Relaxed structures: amorphous SiO2/HfO2 with an oxide layer of 75% Sr and 25% U

Each slab has the added oxide between SiO2 below and HfO2 above. Learned potentials melted, quenched and relaxed it. DFT then relaxed only its middle, for up to 12 steps.

A slab (Hf24O108Si24Sr6U2), relaxed in r2SCAN:
164
Lattice="10.5 0 0 0 10.5 0 0 0 30" pbc="T T F"
O 3.003 5.303 5.473
O 2.218 7.992 5.507
O 0.328 6.162 5.706
O 0.389 10.054 5.744
O 3.007 0.001 6.036
O 3.948 2.685 6.027
Si 1.937 6.441 6.011
O 8.006 0.011 6.165
O 9.13 8.247 6.232
Si 4.059 4.326 6.319
O 5.602 4.932 6.253
Si 1.809 9.397 6.269
O 8.254 5.712 6.471
Si 9.46 9.825 6.527
Si 9.542 6.713 6.584
Si 3.913 1.186 6.746
O 5.473 0.71 6.902
Si 6.841 5.403 7.251
Si 6.946 0.243 7.408
O 2.064 6.485 7.637
O 3.537 4.511 7.8
O 1.465 8.93 7.832
O 9.767 10.467 8.017
O 6.519 6.773 8.074
O 10.076 6.903 8.111
O 3.166 1.264 8.191
O 7.048 4.171 8.306
O 6.835 9.361 8.278
O 7.665 1.368 8.359
Si 1.074 7.456 8.472
Si 9.141 1.09 9.034
Si 6.793 7.977 9.133
O 10.055 2.446 9.269
O 5.6 2.178 9.484
Si 3.643 4.306 9.451
Si 4.073 1.537 9.565
Si 6.481 3.549 9.669
O 10.389 4.895 9.884
O 5.197 4.607 10.032
O 5.313 8.089 9.964
O 3.249 2.845 10.081
O 1.151 7.295 10.065
O 7.965 7.857 10.202
O 4.25 0.126 10.321
O 2.625 5.266 10.257
Si 9.59 3.555 10.389
O 9.05 0.438 10.507
O 7.921 3.537 10.499
Si 1.094 5.754 10.576
Si 4.949 9.32 11.029
O 6.47 9.602 11.547
Si 7.547 8.381 11.727
O 10.212 3.315 11.895
Si 9.121 0.231 12.12
O 0.781 5.683 12.147
O 4.049 8.861 12.289
Sr 5.14 5.862 12.414
O 8.844 9.113 12.385
O 7.172 7.098 12.574
O 0.137 0.41 12.679
O 6.138 3.533 12.691
O 8.025 1.122 12.844
Si 0.454 4.303 12.976
O 4.915 0.997 13.339
O 1.822 3.777 13.673
O 1.012 8.615 13.752
U 6.479 2.166 13.945
Si 0.831 10.254 13.994
O 9.904 4.755 14.125
Hf 4.116 9.856 14.11
Sr 9.057 7.146 14.157
O 2.274 0.378 14.316
O 4.182 5.193 14.43
O 1.829 6.188 14.476
O 5.833 9.011 14.564
Si 2.672 4.797 14.741
O 8.13 3.074 14.824
Si 1.631 7.688 14.969
O 10.366 10.463 15.289
Si 9.026 4.24 15.438
O 3.057 8.337 15.415
O 6.629 1.033 15.589
O 4.88 2.926 15.689
O 8.134 5.509 15.919
O 8.283 8.322 16.001
O 0.443 7.6 16.055
O 2.448 4.242 16.228
Hf 6.642 9.423 16.287
O 4.46 0.057 16.456
Sr 1.3 1.954 16.455
O 9.915 3.913 16.746
Hf 9.909 9.221 16.858
Sr 4.941 5.616 17.057
O 8.29 10.471 17.216
U 5.365 2.112 17.306
O 5.447 8.235 17.373
Hf 3.533 8.991 17.426
O 1.472 9.75 17.376
O 6.754 3.613 17.526
Hf 8.379 5.193 18.015
Sr 1.314 5.373 18.051
O 3.034 7.108 18.296
O 2.681 1.451 18.489
O 9.745 6.603 18.517
O 6.397 1.195 18.645
O 10.244 1.342 18.775
O 4.378 3.55 18.779
O 6.757 6.049 18.785
O 9.85 9.315 19.001
Hf 8.28 0.273 19.18
Hf 1.352 0.002 19.282
O 3.377 9.499 19.354
O 8.879 3.991 19.514
O 7.212 9.215 19.709
O 1.37 3.753 19.825
Hf 3.117 2.564 20.101
Sr 6.514 3.356 20.241
Hf 6.604 7.473 20.218
Hf 10.225 2.736 20.283
Hf 10.145 7.647 20.251
Hf 2.929 7.753 20.279
O 1.286 6.51 20.639
O 1.244 8.966 20.563
O 4.74 6.868 20.745
O 1.379 1.36 20.832
O 8.428 1.506 20.759
O 4.69 1.658 20.845
O 8.362 6.779 20.841
O 3.053 2.651 22.443
O 6.55 2.652 22.44
O 10.051 2.653 22.44
O 3.054 7.899 22.427
O 6.557 7.902 22.426
O 10.06 7.899 22.424
O 3.055 0.124 22.631
O 6.554 0.126 22.634
O 10.056 0.126 22.628
O 3.057 5.369 22.626
O 6.555 5.372 22.619
O 10.055 5.372 22.624
Hf 1.305 1.24 22.922
Hf 4.804 1.241 22.927
Hf 8.306 1.241 22.924
Hf 1.307 6.487 22.907
Hf 4.806 6.488 22.905
Hf 8.306 6.49 22.905
Hf 3.056 3.904 24.025
Hf 6.554 3.908 24.02
Hf 10.053 3.905 24.022
Hf 3.055 9.148 24.014
Hf 6.556 9.15 24.016
Hf 10.057 9.148 24.012
O 1.301 2.606 24.397
O 4.806 2.609 24.4
O 8.303 2.611 24.396
O 1.305 5.049 24.44
O 4.806 5.053 24.441
O 8.302 5.055 24.439
O 1.305 7.851 24.382
O 4.809 7.856 24.378
O 8.308 7.857 24.378
O 1.305 10.293 24.444
O 4.802 10.296 24.449
O 8.308 10.297 24.445

A slab (Hf24O108Si24Sr6U2), relaxed in r2SCAN:
164
Lattice="10.5 0 0 0 10.5 0 0 0 29" pbc="T T F"
O 5.545 3.432 5.127
O 0.218 3.483 5.122
O 7.656 1.917 5.196
O 2.867 2.865 5.16
O 0.972 0.906 5.259
O 0.403 8.743 5.316
O 8.999 10.304 5.315
O 10.279 6.094 5.433
O 8.203 4.44 5.531
Si 1.363 2.436 5.649
Si 7.058 3.302 5.744
O 2.228 7.192 5.845
Si 0.024 10.211 5.837
Si 9.795 4.607 5.883
Si 4.264 2.882 6.006
Si 7.805 0.562 6.06
Si 0.621 7.326 6.056
O 6.435 10.212 6.056
O 4.045 9.175 6.306
O 4.459 1.349 6.535
Si 5.028 10.358 6.839
Si 3.308 7.849 6.854
O 4.31 6.599 7.144
O 1.403 2.57 7.27
O 6.815 3.069 7.314
O 4.238 3.925 7.264
O 10.083 4.404 7.494
O 0.079 10.281 7.474
O 8.265 0.832 7.606
O 0.199 7.421 7.64
O 2.075 5.135 7.676
Si 3.682 5.298 7.897
Si 1.043 3.939 8.07
O 2.537 8.238 8.243
O 5.268 10.115 8.418
Si 9.358 0.05 8.527
Si 6.688 3.088 8.92
O 6.661 7.231 8.855
Si 1.114 7.923 8.855
O 8.649 9.132 8.977
O 5.378 2.207 9.182
O 6.555 4.644 9.315
O 4.189 5.639 9.384
Si 4.785 0.737 9.63
Si 5.814 6.027 9.573
O 1.096 3.72 9.653
O 9.839 0.814 9.834
O 7.972 2.606 9.797
Si 7.66 8.135 9.83
O 3.246 0.602 9.885
O 1.024 7.955 10.384
O 8.551 7.144 10.72
Si 8.976 1.827 10.795
O 9.785 5.021 10.918
O 6.767 8.933 10.89
O 5.549 0.676 11.094
O 5.701 6.504 11.074
Si 0.486 3.973 11.172
O 10.139 2.615 11.588
Si 8.876 5.996 11.827
O 8.126 1.021 11.909
Sr 2.903 6.512 11.892
Sr 2.479 10.188 11.904
O 4.324 8.668 12.059
O 1.533 4.454 12.252
O 7.499 5.17 12.316
Si 5.889 8.7 12.266
Si 6.526 0.872 12.351
Si 6.084 5.938 12.566
O 4.71 5.288 12.977
O 9.55 6.491 13.171
O 6.451 7.427 13.209
O 6.502 9.942 13.178
O 6.235 2.022 13.39
O 2.067 8.156 13.591
O 2.602 1.359 13.791
Sr 4.371 3.316 14.137
Sr 8.459 8.182 14.677
Sr 8.214 1.595 14.853
Sr 10.341 4.957 14.891
O 0.142 2.445 14.97
O 0.581 10.063 15.052
O 6.001 4.589 15.282
U 1.642 1.325 15.502
U 1.78 8.336 15.503
O 0.198 7.234 15.593
O 2.793 3.049 16.104
O 8.099 6.235 16.115
O 2.869 6.664 16.132
O 8.288 10.123 16.068
O 2.965 10.186 16.053
O 8.34 3.604 16.155
Si 7.236 4.838 16.176
O 1.881 1.283 17.836
O 6.97 4.844 17.834
O 1.878 8.495 17.788
O 7.187 1.478 17.878
O 9.71 1.452 17.922
O 7.161 8.341 17.904
O 4.444 1.353 17.994
O 4.142 4.877 18.038
O 9.652 4.918 18.036
O 4.431 8.436 18.009
O 9.659 8.366 17.988
Hf 8.332 10.134 17.984
Hf 3.261 3.006 18.087
Hf 3.279 6.763 18.089
Hf 8.405 3.084 18.25
Hf 8.372 6.722 18.211
Hf 3.202 10.145 18.265
O 1.65 3.35 19.232
O 1.651 6.466 19.246
Hf 0.503 1.348 19.44
Hf 0.506 8.421 19.439
Hf 5.869 1.396 19.478
Hf 5.683 4.881 19.5
Hf 5.859 8.399 19.483
Hf 0.399 4.909 19.557
O 6.94 10.154 19.63
O 6.956 3.201 19.725
O 6.948 6.569 19.683
O 1.727 10.124 19.699
O 4.418 3.118 19.921
O 4.427 6.652 19.923
O 4.435 10.149 19.945
O 9.719 10.165 19.871
O 9.691 3.097 19.955
O 9.679 6.692 19.961
O 0.327 1.395 21.603
O 5.575 1.395 21.601
O 0.328 4.896 21.604
O 5.578 4.897 21.604
O 0.327 8.395 21.603
O 5.578 8.395 21.604
O 3.049 1.393 21.798
O 8.299 1.393 21.797
O 3.048 4.891 21.799
O 8.3 4.892 21.799
O 3.05 8.391 21.799
O 8.299 8.392 21.799
Hf 4.163 3.142 22.087
Hf 9.414 3.142 22.087
Hf 4.164 6.642 22.088
Hf 9.413 6.643 22.087
Hf 4.162 10.142 22.086
Hf 9.413 10.142 22.086
Hf 1.577 1.391 23.187
Hf 6.826 1.391 23.187
Hf 1.577 4.891 23.189
Hf 6.828 4.891 23.188
Hf 1.578 8.389 23.188
Hf 6.827 8.39 23.187
O 0.281 3.144 23.561
O 2.723 3.141 23.612
O 5.532 3.145 23.559
O 7.973 3.14 23.611
O 0.281 6.646 23.563
O 2.722 6.638 23.611
O 5.53 6.645 23.562
O 7.972 6.64 23.611
O 0.281 10.144 23.56
O 2.723 10.14 23.609
O 5.531 10.146 23.56
O 7.973 10.14 23.609

A slab (Hf24O108Si24Sr6U2), relaxed in r2SCAN:
164
Lattice="10.5 0 0 0 10.5 0 0 0 29" pbc="T T F"
O 1.528 5.65 5.083
O 10.086 7.745 5.182
O 4.692 8.739 5.224
O 2.846 0.21 5.332
O 2.357 2.89 5.284
O 7.409 8.107 5.271
O 0.362 1.265 5.358
O 3.949 4.829 5.708
O 2.122 8.178 5.703
Si 1.901 1.433 5.846
Si 2.369 4.428 5.838
Si 0.961 7.053 5.764
O 8.904 10.155 5.752
Si 8.849 8.543 5.904
Si 3.306 9.261 5.93
O 8.444 2.309 5.984
O 6.804 4.389 5.997
Si 5.981 8.136 6.034
Si 9.491 1.085 6.204
Si 5.364 5.053 6.478
O 5.612 6.641 6.518
Si 8.04 3.655 6.807
O 9.398 4.539 7.059
O 1.598 4.3 7.293
O 0.579 6.617 7.282
O 6.166 9.104 7.342
O 1.927 1.31 7.479
O 8.875 8.168 7.478
O 3.611 9.394 7.53
O 9.86 1.13 7.791
Si 0.256 5.11 7.797
O 5.057 4.369 7.909
O 7.438 3.297 8.284
Si 4.966 9.235 8.421
Si 0.757 1.27 8.596
Si 6.025 3.698 9.016
Si 8.965 8.164 9.072
O 4.895 7.881 9.327
O 0.096 5.181 9.433
O 5.324 2.374 9.541
O 0.059 8.042 9.45
O 5.073 10.413 9.462
O 1.175 10.471 9.459
O 0.542 2.475 9.616
O 8.531 9.66 9.648
O 8.098 7.003 9.663
Si 1.028 9.04 10.21
O 5.964 4.668 10.384
O 2.56 8.458 10.382
Si 5.453 1.088 10.489
Si 4.007 7.785 10.693
O 3.834 6.18 10.922
O 6.995 0.9 10.976
Si 8.299 10.432 11.039
Si 10.426 2.279 11.108
Si 10.392 5.098 11.057
O 9.492 1.017 11.351
O 3.653 3.619 11.37
O 9.642 3.659 11.402
Si 4.658 4.876 11.363
Sr 7.054 7.01 11.613
O 0.587 9.389 11.695
O 4.587 1.062 11.818
O 1.384 4.785 11.78
O 4.741 8.46 11.949
O 1.342 2.152 11.992
O 9.772 6.22 12.017
Si 2.288 3.49 12.236
O 8.008 9.384 12.245
Sr 2.695 10.29 12.301
O 5.295 5.214 12.852
Sr 9.938 8.304 13.288
Sr 6.026 10.39 13.433
O 2.609 3.588 13.797
Sr 1.22 5.572 14.164
O 1.656 7.904 14.162
O 6.628 6.855 14.326
Si 5.322 5.863 14.356
O 6.174 2.134 14.492
O 3.65 10.2 14.509
O 4.04 6.698 14.868
Sr 3.789 2.131 15.34
Hf 3.048 8.541 15.297
O 5.643 4.608 15.438
O 9.385 1.008 15.483
Si 6.687 3.19 15.544
O 8.929 8.929 15.473
O 8.237 3.696 15.695
O 9.064 6.275 15.744
O 6.007 9.275 15.941
Hf 7.371 7.804 15.983
O 0.808 4.375 16.346
O 1.321 9.62 16.28
U 9.631 10.375 16.84
O 6.105 2.799 17.019
U 9.351 4.921 17.079
O 3.732 3.646 17.445
O 6.812 6.34 17.37
O 3.6 8.693 17.381
O 3.929 0.777 17.643
O 0.712 1.293 17.564
O 0.599 6.496 17.605
O 7.51 0.749 17.679
O 3.756 6.034 17.746
Hf 5.424 4.731 17.799
Hf 5.827 10.106 17.774
O 7.723 8.728 17.859
Hf 2.034 4.864 17.979
Hf 2.189 10.146 17.996
O 7.788 4.128 18.346
O 10.332 9.355 18.436
O 10.365 4.09 18.652
Hf 7.241 2.263 19.048
Hf 3.873 2.29 19.125
Hf 3.811 7.519 19.114
Hf 7.172 7.337 19.174
Hf 0.425 7.552 19.231
O 5.532 8.693 19.199
Hf 0.461 2.255 19.289
O 2.166 3.464 19.424
O 5.452 3.512 19.419
O 2.147 8.724 19.437
O 9.072 6.619 19.546
O 5.631 0.98 19.58
O 9.099 1.481 19.63
O 5.542 6.159 19.638
O 2.133 0.962 19.682
O 2.057 6.211 19.678
O 0.335 2.192 21.317
O 3.836 2.191 21.32
O 7.338 2.194 21.319
O 0.338 7.441 21.317
O 3.837 7.441 21.314
O 7.336 7.443 21.317
O 0.34 4.915 21.513
O 3.838 4.915 21.514
O 7.338 4.916 21.512
O 0.342 10.166 21.515
O 3.839 10.165 21.515
O 7.338 10.167 21.514
Hf 2.091 0.78 21.805
Hf 5.589 0.78 21.804
Hf 9.09 0.78 21.802
Hf 2.089 6.029 21.801
Hf 5.588 6.03 21.8
Hf 9.089 6.03 21.799
Hf 0.339 3.443 22.902
Hf 3.839 3.444 22.904
Hf 7.339 3.444 22.902
Hf 0.34 8.693 22.901
Hf 3.838 8.692 22.901
Hf 7.337 8.694 22.901
O 9.089 2.148 23.274
O 2.087 2.152 23.274
O 5.588 2.151 23.274
O 2.089 4.593 23.331
O 5.589 4.592 23.328
O 9.089 4.589 23.325
O 2.091 7.401 23.271
O 5.587 7.4 23.271
O 9.087 7.398 23.271
O 2.089 9.842 23.333
O 5.588 9.841 23.329
O 9.089 9.838 23.325

A slab (Hf24O108Si24Sr6U2), relaxed in r2SCAN:
164
Lattice="10.5 0 0 0 10.5 0 0 0 30" pbc="T T F"
O 2.196 9.582 5.498
O 3.457 1.497 5.637
O 4.907 9.695 5.656
O 2.229 6.995 5.783
O 3.56 4.339 5.88
O 10.252 8.343 6.013
Si 3.481 10.419 6.068
Si 1.383 8.343 6.217
O 7.583 8.795 6.268
Si 2.72 5.62 6.547
Si 3.714 2.834 6.567
Si 6.082 9.27 6.733
O 10.402 2.577 6.778
O 9.355 0.16 6.853
O 1.267 4.969 6.867
Si 9.071 9.065 6.924
O 5.261 2.635 7.087
O 6.335 0.138 7.548
Si 0.986 3.529 7.541
Si 9.438 1.567 7.634
O 5.471 8.047 7.597
O 2.467 2.821 7.664
O 3.37 10.364 7.708
O 7.912 2.169 7.787
O 3.667 6.087 7.793
O 1.453 8.596 7.823
Si 6.341 1.71 7.903
O 9.073 8.654 8.512
Si 4.519 7.212 8.605
Si 2.511 9.425 8.726
O 0.241 3.894 8.915
O 10.253 1.353 9.028
O 9.43 6.233 9.253
O 3.45 8.221 9.316
O 6.111 2.021 9.497
O 7.064 4.523 9.671
O 7.183 7.293 9.75
Si 8.776 7.601 9.671
Si 0.13 5.254 9.839
O 1.847 10.435 9.802
O 5.005 6.271 9.859
O 1.465 6.014 10.111
Si 0.524 0.75 10.317
Si 6.53 5.912 10.283
Si 6.889 3.068 10.456
O 8.353 2.575 10.981
O 0.535 2.093 11.248
O 10.015 4.615 11.244
O 9.024 8.074 11.191
O 10.321 10.208 11.308
Si 9.789 3.068 11.61
O 5.931 3.478 11.709
O 6.647 5.902 11.911
Sr 2.752 5.613 11.953
O 5.939 0.268 12.073
Si 9.818 9.031 12.289
Sr 6.771 8.619 12.437
O 2.46 3.448 12.738
O 3.298 0.75 12.871
Si 6.123 4.612 12.869
O 0.488 8.059 12.864
Si 4.962 0.732 13.172
O 9.685 3.024 13.253
O 8.833 9.512 13.435
Si 3.2 2.313 13.471
O 4.808 5.126 13.619
O 4.859 2.308 13.735
O 7.299 4.191 13.903
O 2.624 7.164 13.917
O 5.835 7.614 14.319
Si 1.273 7.958 14.282
Si 8.815 3.798 14.393
O 5.072 10.282 14.529
O 9.4 5.252 14.846
O 1.482 9.521 14.775
O 2.575 1.99 14.997
Hf 4.355 6.645 15.015
Sr 0.064 1.226 15.201
O 0.428 7.227 15.512
O 8.752 2.803 15.633
U 3.274 10.332 15.733
O 2.907 5.133 15.797
O 3.663 8.445 16.007
Si 9.639 6.337 16.053
Sr 6.497 8.831 16.302
O 8.322 7.162 16.502
Sr 6.986 4.382 16.623
U 3.204 3.468 16.775
O 5.277 6.393 16.795
O 5.067 2.954 16.86
O 1.877 0.538 17.032
O 4.573 0.314 17.188
O 1.369 3.168 17.159
O 9.918 5.601 17.487
Sr 1.645 6.599 18.073
O 3.615 4.953 18.414
O 7.001 0.208 18.585
O 10.151 0.246 18.636
O 6.994 2.756 18.709
O 6.888 5.444 18.718
O 3.567 7.892 18.688
O 6.774 7.987 18.665
O 10.209 7.99 18.685
Hf 1.299 1.503 18.821
Hf 5.318 1.459 18.781
O 3.315 2.324 18.757
Hf 8.559 6.803 18.788
O 10.139 2.728 18.875
Hf 5.102 6.556 18.866
Hf 8.569 1.374 19.262
O 1.796 10.382 19.92
O 4.927 10.411 20.04
O 1.582 5.069 20.063
Hf 3.343 3.966 20.221
O 8.826 5.246 20.171
Hf 10.402 9.238 20.171
Hf 6.803 9.279 20.224
Hf 6.873 4.111 20.268
Hf 10.413 4.065 20.34
Hf 3.327 9.052 20.264
O 5.043 5.176 20.46
O 5.17 2.643 20.589
O 8.509 7.908 20.625
O 8.573 10.428 20.622
O 1.584 2.583 20.686
O 5.163 7.907 20.72
O 1.569 7.997 20.737
O 8.508 2.716 20.809
O 3.341 3.816 22.374
O 6.844 3.817 22.373
O 10.342 3.817 22.373
O 3.338 9.064 22.354
O 6.841 9.065 22.357
O 10.342 9.065 22.355
O 3.346 1.291 22.563
O 6.845 1.293 22.565
O 10.344 1.294 22.564
O 3.343 6.539 22.557
O 6.843 6.538 22.556
O 10.342 6.539 22.556
Hf 1.593 7.656 22.839
Hf 5.093 7.656 22.839
Hf 8.593 7.654 22.839
Hf 1.595 2.408 22.859
Hf 5.094 2.408 22.86
Hf 8.594 2.409 22.859
Hf 3.344 10.317 23.942
Hf 6.845 10.319 23.944
Hf 10.344 10.319 23.942
Hf 3.343 5.076 23.953
Hf 6.842 5.075 23.954
Hf 10.343 5.075 23.952
O 1.591 3.783 24.328
O 5.093 3.784 24.328
O 8.592 3.783 24.328
O 1.594 9.03 24.308
O 5.092 9.03 24.306
O 8.596 9.028 24.307
O 1.595 0.969 24.379
O 5.096 0.968 24.381
O 8.594 0.968 24.381
O 1.592 6.225 24.372
O 5.093 6.226 24.375
O 8.592 6.225 24.374

A slab (Hf24O108Si24Sr6U2), relaxed in r2SCAN:
164
Lattice="10.5 0 0 0 10.5 0 0 0 29" pbc="T T F"
O 2.8 1.732 5.013
O 3.78 4.45 5.107
O 2.109 9.531 5.246
O 5.702 6.305 5.362
O 2.849 6.98 5.439
Si 3.501 2.99 5.796
Si 4.111 5.93 5.758
O 8.087 7.658 5.832
Si 2.239 0.499 5.944
O 0.204 7.961 6.144
Si 1.842 8.138 6.088
O 8.111 5.045 6.234
Si 7.133 6.383 6.234
O 4.866 2.257 6.286
O 9.102 10.183 6.349
O 0.777 1.049 6.371
Si 9.228 8.556 6.602
O 8.94 2.442 6.659
Si 9.775 1.052 6.958
O 2.535 3.349 7.061
O 3.264 0.193 7.226
Si 8.142 3.76 7.26
O 4.159 5.885 7.381
O 6.579 3.515 7.538
O 2.259 8.384 7.657
Si 5.511 2.351 7.76
O 6.653 6.576 7.776
O 4.837 8.443 7.79
Si 3.508 9.333 8.12
Si 5.133 6.892 8.225
O 8.918 8.432 8.192
O 6.283 1.079 8.406
O 9.939 0.973 8.578
Si 2.794 3.078 8.63
O 4.367 2.756 8.829
O 8.663 4.085 8.771
O 1.715 1.947 9.031
O 3.54 9.97 9.606
O 4.973 6.368 9.748
Si 8.59 8.714 9.75
Si 0.312 1.616 9.776
Si 6.865 0.91 9.893
O 2.582 4.14 9.867
O 7.84 10.139 9.935
Si 8.464 3.694 10.336
O 9.998 2.767 10.512
O 6.958 4.544 10.452
O 7.678 7.602 10.482
O 7.606 2.18 10.553
O 9.976 8.758 10.617
Si 3.961 0.375 10.92
O 5.585 0.574 10.858
Si 5.682 5.366 10.881
O 0.697 0.545 10.963
O 3.366 1.884 11.198
Si 3.207 3.528 11.303
O 9.238 4.81 11.352
O 4.612 4.299 11.489
Si 0.021 9.792 11.761
Sr 1.458 6.283 11.95
O 5.979 6.395 12.101
Si 7.215 7.468 12.066
O 3.536 9.926 12.119
O 2.246 3.998 12.492
O 1.202 8.951 12.499
O 6.797 8.815 12.758
O 9.471 10.322 12.844
Sr 7.1 0.736 12.927
Si 8.953 5.17 12.898
O 8.381 6.696 12.933
Si 2.706 9.017 13.185
O 3.167 7.492 13.266
Sr 0.68 2.371 13.552
O 8.118 3.958 13.561
O 10.402 5.349 13.67
O 5.208 0.383 14.115
O 2.899 1.974 14.525
O 2.918 9.788 14.622
Sr 5.376 8.202 14.704
Si 3.853 0.715 14.858
Sr 3.662 4.303 15.03
O 0.069 8.087 14.96
O 0.34 0.408 15.172
O 8.185 1.065 15.162
U 9.35 9.78 15.221
O 6.154 3.342 15.494
O 7.857 8.732 15.465
O 9.82 3.158 15.601
Hf 10.455 6.247 15.574
U 7.979 3.273 15.684
O 4.993 6.119 15.976
O 1.679 5.498 16.157
O 8.649 5.565 16.162
O 4.189 0.779 16.459
Sr 1.674 0.362 17.269
O 10.464 6.946 17.648
O 9.874 9.664 17.643
O 7.784 2.361 17.698
O 3.477 4.189 17.808
Hf 5.082 5.689 17.827
O 6.939 4.749 18.022
O 3.439 9.305 17.997
O 10.328 4.467 18.121
Hf 1.665 5.589 18.219
Hf 8.74 5.737 18.218
O 6.819 10.194 18.197
Hf 4.752 0.346 18.319
O 0.02 1.639 18.447
Hf 8.692 0.712 18.494
O 3.395 6.616 18.533
O 5.921 7.303 18.648
O 3.059 1.397 18.938
O 5.422 2.033 19.298
Hf 10.322 8.438 19.312
O 8.552 7.366 19.382
Hf 3.598 3.154 19.534
Hf 6.947 3.284 19.501
Hf 10.264 3.155 19.62
Hf 3.051 8.304 19.61
Hf 6.896 8.687 19.567
O 1.36 7.095 19.695
O 1.69 4.161 19.902
O 1.5 9.603 19.936
O 5.181 4.495 20.011
O 8.656 4.562 20.004
O 8.754 9.799 20.034
O 8.524 1.998 20.054
O 5.03 9.608 20.068
O 3.373 3.29 21.679
O 6.873 3.289 21.681
O 10.373 3.291 21.683
O 3.374 8.539 21.68
O 6.873 8.54 21.681
O 10.372 8.541 21.679
O 3.374 0.566 21.876
O 6.874 0.567 21.878
O 10.373 0.568 21.877
O 3.374 5.817 21.878
O 6.875 5.816 21.877
O 10.375 5.819 21.874
Hf 1.623 4.705 22.165
Hf 5.123 4.705 22.165
Hf 8.624 4.704 22.165
Hf 1.622 9.954 22.162
Hf 5.124 9.954 22.164
Hf 8.622 9.955 22.164
Hf 3.374 2.04 23.263
Hf 6.873 2.042 23.265
Hf 10.374 2.04 23.265
Hf 3.374 7.29 23.265
Hf 6.875 7.289 23.264
Hf 10.374 7.289 23.263
O 1.627 3.335 23.637
O 5.12 3.335 23.638
O 8.62 3.336 23.639
O 1.622 8.585 23.635
O 5.123 8.584 23.638
O 8.622 8.585 23.637
O 1.623 0.894 23.688
O 5.123 0.894 23.689
O 8.624 0.896 23.69
O 1.622 6.144 23.689
O 5.124 6.144 23.689
O 8.626 6.144 23.69

A slab (Hf24O108Si24Sr6U2), relaxed in r2SCAN:
164
Lattice="10.5 0 0 0 10.5 0 0 0 30" pbc="T T F"
O 2.996 5.014 5.305
O 5.246 6.572 5.646
O 5.366 3.873 5.706
Si 4.455 5.193 6.008
O 7.318 8.254 6.241
O 0.257 4.085 6.27
O 7.016 1.911 6.445
Si 1.819 4.564 6.373
O 10.146 8.079 6.595
Si 5.887 7.631 6.731
O 3.101 0.407 6.826
O 2.465 3.141 6.894
Si 5.922 2.995 6.966
O 1.563 6.036 7.036
O 4.772 8.794 6.984
Si 8.675 8.676 7.078
O 8.685 10.321 7.127
O 2.119 8.527 7.412
Si 8.118 1.306 7.479
Si 0.922 7.451 7.475
Si 3.167 1.871 7.574
O 9.255 2.443 7.59
Si 3.418 9.474 7.559
O 4.739 2.2 7.722
Si 10.026 3.853 7.723
O 4.248 5.209 7.666
O 6.521 4.073 8.057
O 9.201 5.213 8.123
O 6.17 6.789 8.104
O 8.483 7.932 8.504
Si 5.619 5.339 8.576
O 7.323 1.287 8.893
O 0.644 3.569 8.877
O 2.486 1.594 9.03
Si 9.276 6.598 9.022
O 0.328 7.123 8.969
O 3.622 9.763 9.162
Si 1.313 2.418 9.79
O 5.317 5.381 10.12
Si 7.072 0.598 10.32
O 5.993 9.923 10.259
O 0.335 1.261 10.358
Si 4.44 9.516 10.522
O 9.003 6.316 10.604
O 8.496 0.024 10.889
O 1.892 3.373 10.954
O 4.4 7.994 11.062
O 6.593 1.721 11.387
Si 9.674 1.044 11.47
O 9.021 2.585 11.553
Si 5.421 4.837 11.618
O 3.812 10.401 11.716
O 4.421 3.568 11.755
O 6.927 4.295 11.833
Si 7.525 2.834 12.123
Si 2.899 3.277 12.176
Si 9.164 6.39 12.246
Si 4.657 7.624 12.636
O 5.031 6.005 12.657
O 2.612 1.828 12.849
O 10.004 0.565 12.93
O 10.225 7.55 12.918
O 9.955 5.143 12.972
O 7.814 6.812 12.964
Si 3.626 0.594 13.15
O 2.481 4.332 13.32
O 5.728 8.487 13.415
O 3.24 7.696 13.474
Sr 8.111 9.26 13.477
O 4.998 1.26 13.679
O 7.594 2.663 13.742
Sr 0.051 2.7 14.118
O 2.945 10.196 14.323
U 0.346 6.449 14.657
Si 2.922 8.6 14.8
O 4.719 3.91 14.921
Si 3.081 4.119 14.86
Sr 6.382 6.474 15.03
U 6.108 2.164 15.179
O 1.339 8.266 15.156
O 6.961 0.347 15.345
O 2.532 5.556 15.436
O 2.273 2.928 15.523
O 10.207 4.801 15.537
O 9.262 7.186 15.695
O 3.799 8.399 16.097
O 10.22 1.498 16.156
O 4.874 1.44 16.54
O 7.424 5.123 16.733
Sr 2.365 1.024 16.868
O 6.543 8.608 16.931
O 7.293 2.275 16.974
O 4.646 5.998 17.071
Hf 9.182 5.65 17.292
O 0.73 6.412 17.254
Hf 6.37 0.061 17.396
Hf 2.64 5.738 17.473
Hf 9.241 1.837 17.702
Hf 4.98 7.817 17.895
Sr 10.214 8.8 17.916
O 8.209 0.076 18.305
O 4.697 9.839 18.31
O 9.46 3.818 18.411
Sr 5.849 4.334 18.412
O 3.112 4.069 18.457
O 3.01 7.352 18.631
O 0.124 0.727 18.721
O 8.777 7.073 18.657
O 2.715 0.597 19.248
O 6.057 6.833 19.346
O 6.134 1.308 19.371
Hf 4.541 0.258 20.144
O 0.976 5.218 20.141
O 0.935 8.918 20.115
Hf 7.674 7.397 20.331
Hf 7.696 0.338 20.374
Hf 1.183 0.475 20.36
Hf 2.598 3.869 20.4
Hf 9.905 3.979 20.395
O 0.959 2.589 20.532
Hf 2.283 7.504 20.473
O 6.238 9.473 20.484
O 8.818 2.117 20.791
O 8.771 9.139 20.822
O 3.791 2.194 20.915
O 8.698 5.614 20.884
O 3.448 5.661 20.917
O 3.529 9.047 20.921
O 2.245 0.41 22.532
O 7.496 0.41 22.521
O 2.246 3.888 22.53
O 7.497 3.887 22.522
O 2.259 7.398 22.527
O 7.51 7.398 22.517
O 4.774 0.4 22.726
O 10.026 0.401 22.727
O 4.775 3.894 22.726
O 10.027 3.894 22.728
O 4.785 7.398 22.715
O 10.037 7.397 22.718
Hf 3.658 2.147 23.018
Hf 8.91 2.146 23.011
Hf 3.67 5.646 23.009
Hf 8.923 5.645 23.004
Hf 3.67 9.148 23.01
Hf 8.922 9.147 23.002
Hf 1 0.398 24.118
Hf 6.253 0.399 24.11
Hf 1.002 3.893 24.117
Hf 6.253 3.893 24.11
Hf 1.008 7.396 24.111
Hf 6.26 7.396 24.102
O 2.296 2.149 24.499
O 5.105 2.148 24.539
O 7.547 2.148 24.49
O 10.352 2.146 24.541
O 2.304 5.646 24.481
O 7.554 5.645 24.473
O 10.363 5.65 24.535
O 5.115 5.651 24.531
O 2.304 9.149 24.483
O 5.116 9.145 24.532
O 10.362 9.143 24.534
O 7.555 9.15 24.471
